Relaxed structures from a DFT study of the Σ3 (22-1)/(001)[1-10] asymmetric tilt grain boundary in diamond-cubic Ge

They can include metastable forms and reference structures, such as a clean host or a free molecule. Learned potentials proposed many of the starting structures, and made any amorphous part.

One form of the boundary (Ge132), relaxed in r2SCAN:
132
Lattice="8.028 0 0.0006 4.014 12.042 0.0031 2.0045 -1.7771 31.4841" pbc="T T T"
Ge 1.005 0.674 0.234
Ge 5.016 0.672 0.251
Ge 5.017 8.107 0.781
Ge 9.031 8.095 0.76
Ge 7.035 9.429 1.28
Ge 11.028 9.426 1.29
Ge 3.01 4.6 1.586
Ge 7.026 4.591 1.571
Ge 5.021 5.943 1.934
Ge 9.028 5.944 1.935
Ge 1.005 1.365 2.631
Ge 5.017 1.363 2.658
Ge 3.009 2.701 3.142
Ge 7.026 2.7 3.137
Ge 7.041 10.13 3.658
Ge 11.023 10.129 3.664
Ge 5.018 11.441 4.11
Ge 5.02 6.638 4.247
Ge 9.03 6.656 4.243
Ge 9.032 11.49 4.214
Ge 7.024 8.116 5.064
Ge 11.041 8.114 5.065
Ge 3 3.459 5.508
Ge 7.036 3.458 5.505
Ge 5.019 4.8 5.875
Ge 9.031 4.828 5.87
Ge 1.005 0.168 6.461
Ge 5.018 0.24 6.629
Ge 5.018 8.343 6.736
Ge 9.033 8.392 6.728
Ge 2.957 1.55 7.033
Ge 7.08 1.549 7.031
Ge 5.019 6.197 7.93
Ge 9.031 6.242 7.914
Ge 5.019 10.344 8.078
Ge 9.032 10.349 8.143
Ge 3.002 6.122 9.328
Ge 7.034 6.122 9.329
Ge 2.294 2.072 9.383
Ge 7.741 2.072 9.382
Ge 7.007 10.225 9.494
Ge 11.058 10.224 9.492
Ge 2.951 4.082 10.692
Ge 7.084 4.081 10.693
Ge 7.018 8.13 10.775
Ge 11.045 8.129 10.775
Ge 2.942 0.189 10.865
Ge 7.095 0.189 10.864
Ge 5.018 4.059 12.07
Ge 5.018 0.212 12.198
Ge 9.032 4.147 12.201
Ge 5.018 8.129 12.201
Ge 9.032 8.146 12.185
Ge 9.032 0.092 12.341
Ge 5.018 6.074 13.535
Ge 5.018 2.18 13.642
Ge 9.032 6.143 13.61
Ge 9.032 10.182 13.569
Ge 9.032 2.151 13.66
Ge 5.018 10.105 13.677
Ge 7.011 6.111 14.996
Ge 11.053 6.111 14.996
Ge 7.052 10.146 15.039
Ge 11.012 10.146 15.04
Ge 3.015 2.16 15.065
Ge 7.021 2.16 15.066
Ge 3.037 0.126 16.445
Ge 6.997 0.126 16.445
Ge 7.028 8.112 16.419
Ge 11.034 8.112 16.419
Ge 2.996 4.161 16.488
Ge 7.038 4.161 16.489
Ge 9.031 0.168 17.808
Ge 5.017 8.122 17.825
Ge 9.031 8.093 17.843
Ge 5.017 0.091 17.915
Ge 5.017 4.129 17.874
Ge 9.031 4.199 17.95
Ge 5.017 10.18 19.143
Ge 5.017 2.126 19.299
Ge 9.031 2.143 19.283
Ge 5.017 6.126 19.283
Ge 9.031 10.061 19.286
Ge 9.031 6.214 19.414
Ge 6.954 10.083 20.621
Ge 11.107 10.083 20.619
Ge 3.004 2.143 20.71
Ge 7.03 2.143 20.709
Ge 6.965 6.191 20.792
Ge 11.098 6.191 20.792
Ge 2.991 0.048 21.992
Ge 7.042 0.047 21.991
Ge 6.308 8.201 22.102
Ge 11.755 8.201 22.101
Ge 7.015 4.151 22.156
Ge 11.047 4.15 22.157
Ge 5.017 -0.077 23.342
Ge 9.029 -0.072 23.406
Ge 5.018 4.031 23.57
Ge 9.03 4.075 23.554
Ge 6.969 8.723 24.453
Ge 11.092 8.723 24.451
Ge 9.031 1.93 24.748
Ge 5.015 1.88 24.756
Ge 9.031 10.032 24.855
Ge 13.044 10.104 25.023
Ge 5.018 5.445 25.615
Ge 9.03 5.472 25.61
Ge 7.013 6.814 25.979
Ge 11.049 6.813 25.976
Ge 3.008 2.159 26.419
Ge 7.025 2.157 26.421
Ge 5.018 3.617 27.241
Ge 9.029 3.634 27.237
Ge 5.017 -1.217 27.271
Ge 9.031 -1.169 27.375
Ge 3.026 0.144 27.82
Ge 7.008 0.142 27.826
Ge 7.022 7.572 28.347
Ge 11.04 7.571 28.342
Ge 9.032 8.909 28.827
Ge 13.044 8.907 28.853
Ge 5.021 4.328 29.549
Ge 9.028 4.33 29.55
Ge 7.023 5.681 29.913
Ge 11.039 5.673 29.898
Ge 3.021 0.846 30.195
Ge 7.014 0.844 30.204
Ge 5.017 2.177 30.724
Ge 9.031 2.165 30.704
Ge 9.033 9.6 31.234
Ge 13.044 9.598 31.25

One form of the boundary (Ge150), relaxed in r2SCAN:
150
Lattice="8.028 0 0 4.014 12.042 0.0034 4.014 -2.5065 35.6834" pbc="T T T"
Ge 4.031 9.729 0.262
Ge 8.011 9.729 0.262
Ge 10.035 11.09 0.599
Ge 6.021 11.022 0.912
Ge 6.021 6.342 1.17
Ge 10.035 6.368 1.18
Ge 4.039 7.693 1.63
Ge 8.003 7.693 1.63
Ge 4.022 2.988 2.101
Ge 8.02 2.988 2.101
Ge 2.007 4.323 2.516
Ge 6.021 4.335 2.599
Ge 10.035 11.785 2.966
Ge 6.021 11.66 3.361
Ge 4.021 1.033 3.593
Ge 8.021 1.033 3.593
Ge 4.056 8.379 3.979
Ge 7.986 8.379 3.979
Ge 10.035 9.678 4.202
Ge 10.035 4.984 4.859
Ge 6.021 5.127 4.93
Ge 6.021 9.592 4.901
Ge 3.948 6.366 5.347
Ge 8.094 6.366 5.347
Ge 4.087 1.813 5.927
Ge 7.955 1.813 5.927
Ge 2.007 3.054 6.33
Ge 6.021 3.225 6.441
Ge 10.035 10.365 6.489
Ge 4.224 -0.141 7.379
Ge 7.818 -0.141 7.379
Ge 4.002 7.171 7.657
Ge 8.04 7.171 7.657
Ge 6.021 8.581 7.652
Ge 10.035 8.516 8.057
Ge 2.007 -0.191 8.58
Ge 10.035 3.897 8.623
Ge 6.021 3.952 8.837
Ge 6.021 0.115 9.023
Ge 3.977 5.272 9.208
Ge 8.065 5.272 9.208
Ge 6.021 9.811 9.874
Ge 2.007 1.848 10.013
Ge 10.035 9.935 10.07
Ge 6.021 2.049 10.381
Ge 7.995 9.759 11.383
Ge 12.075 9.759 11.383
Ge 8.749 5.749 11.541
Ge 11.321 5.749 11.541
Ge 3.923 1.821 11.571
Ge 8.119 1.821 11.571
Ge 3.978 -0.279 12.847
Ge 8.064 -0.279 12.847
Ge 8.075 7.761 12.817
Ge 11.995 7.761 12.817
Ge 3.904 3.819 12.965
Ge 8.138 3.819 12.965
Ge 6.021 -0.253 14.234
Ge 6.021 7.709 14.207
Ge 2.007 -0.28 14.301
Ge 6.021 3.831 14.254
Ge 10.035 7.845 14.317
Ge 10.035 3.761 14.477
Ge 6.021 1.773 15.641
Ge 6.021 5.787 15.73
Ge 6.021 9.726 15.668
Ge 10.035 9.842 15.727
Ge 10.035 1.698 15.762
Ge 10.035 5.831 15.763
Ge 4.036 1.738 17.115
Ge 8.006 1.738 17.115
Ge 8.017 9.792 17.125
Ge 12.053 9.792 17.125
Ge 8.026 5.798 17.16
Ge 12.044 5.798 17.16
Ge 4.012 3.747 18.524
Ge 8.03 3.747 18.524
Ge 4.003 -0.246 18.559
Ge 8.039 -0.246 18.559
Ge 8.05 7.807 18.569
Ge 12.02 7.807 18.569
Ge 6.021 3.714 19.921
Ge 6.021 7.847 19.922
Ge 6.021 -0.297 19.957
Ge 10.035 -0.181 20.016
Ge 10.035 3.759 19.954
Ge 10.035 7.772 20.044
Ge 6.021 5.785 21.207
Ge 6.021 1.7 21.367
Ge 10.035 5.715 21.43
Ge 14.049 9.825 21.383
Ge 10.035 1.837 21.478
Ge 10.035 9.799 21.45
Ge 7.918 5.726 22.719
Ge 12.152 5.726 22.719
Ge 7.992 9.824 22.837
Ge 12.078 9.824 22.837
Ge 4.061 1.784 22.867
Ge 7.981 1.784 22.867
Ge 4.735 3.796 24.143
Ge 7.307 3.796 24.143
Ge 7.937 7.725 24.113
Ge 12.133 7.725 24.113
Ge 3.981 -0.214 24.301
Ge 8.061 -0.214 24.301
Ge 10.035 7.496 25.304
Ge 6.021 -0.389 25.614
Ge 14.049 7.697 25.671
Ge 10.035 -0.265 25.81
Ge 7.991 4.274 26.477
Ge 12.079 4.274 26.477
Ge 10.035 9.43 26.661
Ge 10.035 5.594 26.847
Ge 6.021 5.648 27.061
Ge 14.049 9.737 27.104
Ge 6.021 1.03 27.627
Ge 10.035 0.964 28.032
Ge 8.016 2.375 28.027
Ge 12.054 2.375 28.027
Ge 8.238 9.686 28.305
Ge 11.832 9.686 28.305
Ge 6.021 -0.819 29.195
Ge 10.035 6.321 29.243
Ge 14.049 6.491 29.354
Ge 8.101 7.733 29.757
Ge 11.969 7.733 29.757
Ge 7.962 3.179 30.337
Ge 12.108 3.179 30.337
Ge 10.035 -0.047 30.783
Ge 10.035 4.419 30.754
Ge 6.021 4.561 30.825
Ge 6.021 -0.133 31.482
Ge 8.07 1.167 31.705
Ge 12 1.167 31.705
Ge 8.035 8.512 32.092
Ge 12.035 8.512 32.092
Ge 10.035 -2.114 32.323
Ge 6.021 -2.24 32.718
Ge 10.035 5.21 33.085
Ge 14.049 5.223 33.168
Ge 8.036 6.557 33.583
Ge 12.034 6.557 33.583
Ge 8.053 1.853 34.054
Ge 12.017 1.853 34.054
Ge 6.021 3.177 34.504
Ge 10.035 3.204 34.514
Ge 10.035 -1.477 34.772
Ge 6.021 -1.545 35.085
Ge 8.045 -0.183 35.422
Ge 12.025 -0.183 35.422
